Relaxed structures: BeAg2I3Br

In BeAg2I3Br, every Ag atom was replaced by Na or Au. Each began in the structure of BeAg2I3Br, and the atoms and the lattice relaxed within its symmetry.

BeAg2I3Br (Cm), relaxed in PBEsol:
{"group": "Cm", "cell": {"a": 9.093, "b": 8.803, "c": 7.113, "beta": 127.68}, "sites": [["Ag", "4b", 0.4985, 0.2465, 0.4994], ["Be", "2a", 0.0047, 0, 0.9911], ["Br", "2a", 0.0939, 0, 0.7706], ["I", "2a", 0.1748, 0.5, 0.7994], ["I", "4b", 0.1148, 0.2321, 0.22]]}

BeNa2I3Br (Cm), relaxed in r2SCAN:
{"group": "Cm", "cell": {"a": 8.954, "b": 11.06, "c": 6.438, "beta": 128.79}, "sites": [["Be", "2a", 0.4358, 0.5, 0.9858], ["Br", "2a", 0.4583, 0.5, 0.3415], ["I", "2a", 0.1039, 0.5, 0.5875], ["I", "4b", 0.0903, 0.1869, 0.9936], ["Na", "4b", 0.1607, 0.2246, 0.549]]}

BeAu2I3Br (Cm), relaxed in r2SCAN (doubtful: this method may have relaxed the cell to another structure than the given one):
{"group": "Cm", "cell": {"a": 9.168, "b": 8.534, "c": 7.284, "beta": 123.02}, "sites": [["Au", "4b", 0.4303, 0.3293, 0.4644], ["Be", "2a", 0.0143, 0, 0.0014], ["Br", "2a", 0.2447, 0.5, 0.8074], ["I", "2a", 0.1705, 0, 0.8078], ["I", "4b", 0.105, 0.2403, 0.2273]]}

BeNa2I3Br (Cm), held on the lattice of BeAg2I3Br, relaxed in PBEsol:
{"group": "Cm", "cell": {"a": 9.093, "b": 8.804, "c": 7.113, "beta": 127.68}, "sites": [["Be", "2a", 0.0238, 0, 0.9921], ["Br", "2a", 0.1829, 0, 0.8594], ["I", "2a", 0.192, 0.5, 0.6903], ["I", "4b", 0.0771, 0.2293, 0.1955], ["Na", "4b", 0.4735, 0.2803, 0.5336]]}

BeNa2I3Br (Cm), held on the lattice of BeAg2I3Br, relaxed in r2SCAN:
{"group": "Cm", "cell": {"a": 9.295, "b": 8.98, "c": 7.247, "beta": 127.91}, "sites": [["Be", "2a", 0.0119, 0, 0.9938], ["Br", "2a", 0.1412, 0, 0.8267], ["I", "2a", 0.1828, 0.5, 0.761], ["I", "4b", 0.0933, 0.2342, 0.1985], ["Na", "4b", 0.4887, 0.2733, 0.5107]]}
